Relaxed structures: Pnnm CaCl2(100) on P63mc BeO(11-20)

3 cells of CaCl2(100) on 4 of BeO(11-20), with [010] along [1-101]; the film is strained by +4.5% and −3.2% in the plane and −0.4% along its normal. The learned potential PET-MAD placed the film on the substrate, for up to three pairs of terminations. DFT then relaxed up to 6 Å on each side of the interface, with the rest of the substrate held and the rest of the film rigid, and the same atoms of each slab alone.

The interface (96 Be, 18 Ca, 36 Cl and 96 O atoms), relaxed in r2SCAN+rVV10:
246
Lattice="4.3662 4.657 0 -8.7324 9.3139 0 0 0 48" pbc="T T F"
O 0.573 3.904 6.928
O -1.61 5.413 6.928
O 2.757 5.413 6.928
O -3.793 8.561 6.928
O 0.573 8.561 6.928
O -5.976 10.07 6.928
O -1.61 10.07 6.928
O -3.793 13.218 6.928
Be -0.107 0.61 7.109
Be -2.291 4.052 7.109
Be 2.075 4.052 7.109
Be -4.474 5.266 7.109
Be -0.107 5.266 7.109
Be -6.658 8.709 7.109
Be -2.291 8.709 7.109
Be -4.474 9.924 7.109
O 0.538 1.551 8.224
O -1.646 3.108 8.223
Be 0.002 3.09 8.191
O 2.72 3.108 8.223
O -3.828 6.208 8.224
Be -2.18 6.227 8.192
O 0.538 6.208 8.224
Be 2.186 6.227 8.192
Be -4.364 7.746 8.191
Be 0.002 7.746 8.191
O -6.012 7.766 8.223
O -1.646 7.765 8.223
Be -6.546 10.884 8.192
O -3.828 10.865 8.224
Be -2.18 10.884 8.192
Be -4.364 12.403 8.191
Be -0.005 0.772 9.597
Be -2.188 3.886 9.597
O 0.533 3.877 9.581
Be 2.179 3.886 9.597
Be -4.371 5.429 9.597
O -1.651 5.438 9.581
Be -0.004 5.429 9.597
O 2.716 5.438 9.581
Be -6.554 8.543 9.597
O -3.834 8.534 9.581
Be -2.188 8.543 9.597
O 0.533 8.534 9.581
O -6.017 10.095 9.581
Be -4.371 10.086 9.597
O -1.651 10.095 9.581
O -3.834 13.191 9.581
O 0.533 1.552 10.919
O -1.65 3.105 10.919
Be 0 3.105 10.919
O 2.716 3.105 10.919
O -3.833 6.209 10.919
Be -2.183 6.209 10.919
O 0.533 6.209 10.919
Be 2.183 6.209 10.919
O -6.017 7.762 10.919
Be -4.366 7.762 10.919
O -1.65 7.762 10.919
Be 0 7.762 10.919
Be -6.55 10.866 10.919
O -3.833 10.866 10.919
Be -2.183 10.866 10.919
Be -4.366 12.418 10.919
Be 0 0.776 12.263
Be -2.183 3.881 12.263
O 0.533 3.881 12.263
Be 2.183 3.881 12.263
Be -4.366 5.433 12.263
O -1.65 5.433 12.263
Be 0 5.433 12.263
O 2.716 5.433 12.263
Be -6.55 8.538 12.263
O -3.833 8.538 12.263
Be -2.183 8.538 12.263
O 0.533 8.538 12.263
O -6.016 10.09 12.263
Be -4.366 10.09 12.263
O -1.65 10.09 12.263
O -3.833 13.195 12.263
O 0.533 1.552 13.607
O -1.65 3.105 13.607
Be 0 3.105 13.607
O 2.716 3.105 13.607
O -3.833 6.209 13.607
Be -2.183 6.209 13.607
O 0.533 6.209 13.607
Be 2.183 6.209 13.607
O -6.017 7.762 13.607
Be -4.366 7.762 13.607
O -1.65 7.762 13.607
Be 0 7.762 13.607
Be -6.55 10.866 13.607
O -3.833 10.866 13.607
Be -2.183 10.866 13.607
Be -4.366 12.418 13.607
Be 0 0.776 14.952
Be -2.183 3.881 14.952
O 0.533 3.881 14.952
Be 2.183 3.881 14.952
Be -4.366 5.433 14.952
O -1.65 5.433 14.952
Be 0 5.433 14.952
O 2.716 5.433 14.952
Be -6.55 8.538 14.952
O -3.833 8.538 14.952
Be -2.183 8.538 14.952
O 0.533 8.538 14.952
O -6.016 10.09 14.952
Be -4.366 10.09 14.952
O -1.65 10.09 14.952
O -3.833 13.195 14.952
O 0.533 1.552 16.296
O -1.65 3.105 16.296
Be 0 3.105 16.296
O 2.716 3.105 16.296
O -3.833 6.209 16.296
Be -2.183 6.209 16.296
O 0.533 6.209 16.296
Be 2.183 6.209 16.296
O -6.017 7.762 16.296
Be -4.366 7.762 16.296
O -1.65 7.762 16.296
Be 0 7.762 16.296
Be -6.55 10.866 16.296
O -3.833 10.866 16.296
Be -2.183 10.866 16.296
Be -4.366 12.418 16.296
Be -0.007 0.784 17.637
Be 2.166 3.889 17.628
O 2.712 5.44 17.638
Be -6.547 8.533 17.628
O -3.83 8.529 17.642
Be -2.177 8.527 17.65
O -6.013 10.081 17.614
Be -4.361 10.076 17.625
O -1.64 10.083 17.633
O -3.83 13.204 17.615
Be -2.18 3.883 17.667
O 0.521 3.882 17.651
Be -4.354 5.433 17.66
O -1.656 5.435 17.663
Be -0.01 5.438 17.657
O 0.538 8.535 17.654
O 2.707 3.107 18.938
Be -6.554 10.871 18.912
O -3.831 10.862 18.941
Be -2.179 10.861 18.946
Be -4.377 12.412 18.91
O 0.534 1.553 18.978
O -1.658 3.111 19.031
Be -0.01 3.106 19.013
O -3.83 6.204 19.018
Be -2.18 6.206 19.033
O 0.523 6.2 19
Be 2.169 6.217 18.969
O -6.016 7.755 18.964
Be -4.361 7.751 18.992
O -1.648 7.768 18.994
Be 0.002 7.766 18.995
Be 0.01 0.753 20.349
Be 2.171 3.901 20.334
O 2.73 5.427 20.325
Be -6.562 8.55 20.303
O -3.856 8.538 20.346
O -6.002 10.074 20.26
Be -4.356 10.067 20.317
O -1.655 10.108 20.334
O -3.834 13.195 20.257
O 0.532 3.847 20.386
O -1.668 5.43 20.431
Be -0.017 5.399 20.429
Be -4.369 5.46 20.425
Be -2.198 8.547 20.385
O 0.55 8.561 20.396
Be -2.158 3.889 20.461
Be -6.631 11.036 21.316
Be -4.479 12.24 21.326
Be 2.082 6.333 21.437
Be -2.326 11.052 21.402
O 2.783 3.053 21.523
Be -0.138 7.6 21.465
O 0.59 6.263 21.625
Be -4.496 7.778 21.647
O -1.631 7.773 21.625
O -3.813 10.911 21.554
O 0.648 1.432 21.665
Be 0.049 2.96 21.735
O -3.903 6.291 21.748
Be -2.282 6.346 21.713
O -6.102 7.795 21.65
O -1.563 2.993 21.777
Cl 0.868 3.58 23.535
Cl -4.245 8.796 23.519
Cl -1.738 5.682 23.645
Ca -7.007 9.258 23.853
Ca -4.282 6.163 24.186
Ca -1.573 3.072 24.267
Cl 3.595 5.153 25.04
Cl 0.227 8.215 25.083
Cl -2.46 11.46 25.075
Cl -6.015 10.711 25.911
Cl -3.274 7.42 26.345
Cl -0.424 4.304 26.42
Ca 2.131 3.813 27.174
Ca -3.697 10.017 27.222
Ca -0.809 6.89 27.288
Cl 1.421 6.121 28.651
Cl -1.49 9.225 28.651
Cl -4.4 12.33 28.651
Cl 0.693 2.239 28.937
Cl -2.217 5.344 28.937
Cl -5.128 8.448 28.937
Ca -1.508 3.045 30.339
Ca -4.419 6.15 30.339
Ca -7.33 9.255 30.339
Cl 3.566 5.405 31.74
Cl 0.655 8.51 31.74
Cl -2.256 11.614 31.74
Cl -0.072 4.629 32.025
Cl -2.983 7.734 32.025
Cl -5.894 10.839 32.025
Ca 2.129 3.823 33.427
Ca -0.782 6.928 33.427
Ca -3.692 10.032 33.427
Cl 1.421 6.121 34.828
Cl -1.49 9.225 34.828
Cl -4.4 12.33 34.828
Cl 0.693 2.239 35.114
Cl -2.217 5.344 35.114
Cl -5.128 8.448 35.114
Ca -1.501 3.071 36.516
Ca -4.412 6.175 36.516
Ca -7.323 9.28 36.516
Cl -0.721 0.854 38.027
Cl -3.632 3.958 38.027
Cl -6.542 7.063 38.027
Cl -0.014 4.666 38.115
Cl -2.924 7.771 38.115
Cl -5.835 10.875 38.115
Ca 2.194 3.85 39.614
Ca -0.717 6.955 39.614
Ca -3.628 10.059 39.614
Cl 1.097 5.747 41.147
Cl -1.814 8.851 41.147
Cl -4.725 11.956 41.147

The strained slab of Pnnm CaCl2(100) alone (18 Ca and 36 Cl atoms), relaxed in r2SCAN+rVV10:
54
Lattice="4.3662 4.657 0 -8.7324 9.3139 0 0 0 32" pbc="T T F"
Cl 0.367 1.871 6.773
Cl -2.544 4.976 6.773
Cl -5.455 8.08 6.773
Ca -1.496 3.038 8.267
Ca -4.407 6.142 8.267
Ca -7.318 9.247 8.267
Cl 3.561 5.388 9.76
Cl 0.65 8.493 9.76
Cl -2.261 11.597 9.76
Cl -0.056 4.672 9.877
Cl -2.967 7.777 9.877
Cl -5.878 10.881 9.877
Ca 2.087 3.797 11.367
Ca -0.824 6.902 11.367
Ca -3.735 10.006 11.367
Cl 1.375 6.077 12.768
Cl -1.536 9.182 12.768
Cl -4.447 12.286 12.768
Cl 0.647 2.195 13.054
Cl -2.264 5.3 13.054
Cl -5.175 8.405 13.054
Ca -1.555 3.002 14.456
Ca -4.466 6.106 14.456
Ca -7.376 9.211 14.456
Cl 3.519 5.362 15.857
Cl 0.608 8.466 15.857
Cl -2.303 11.571 15.857
Cl -0.119 4.586 16.142
Cl -3.03 7.69 16.142
Cl -5.941 10.795 16.142
Ca 2.083 3.779 17.544
Ca -0.828 6.884 17.544
Ca -3.739 9.989 17.544
Cl 1.375 6.077 18.945
Cl -1.536 9.182 18.945
Cl -4.447 12.286 18.945
Cl 0.647 2.195 19.231
Cl -2.264 5.3 19.231
Cl -5.175 8.405 19.231
Ca -1.548 3.027 20.633
Ca -4.459 6.132 20.633
Ca -7.369 9.236 20.633
Cl 3.599 5.467 22.145
Cl 0.688 8.572 22.145
Cl -2.223 11.676 22.145
Cl -0.06 4.622 22.232
Cl -2.971 7.727 22.232
Cl -5.882 10.832 22.232
Ca 2.147 3.807 23.731
Ca -0.763 6.911 23.731
Ca -3.674 10.016 23.731
Cl 1.05 5.703 25.264
Cl -1.861 8.808 25.264
Cl -4.772 11.912 25.264
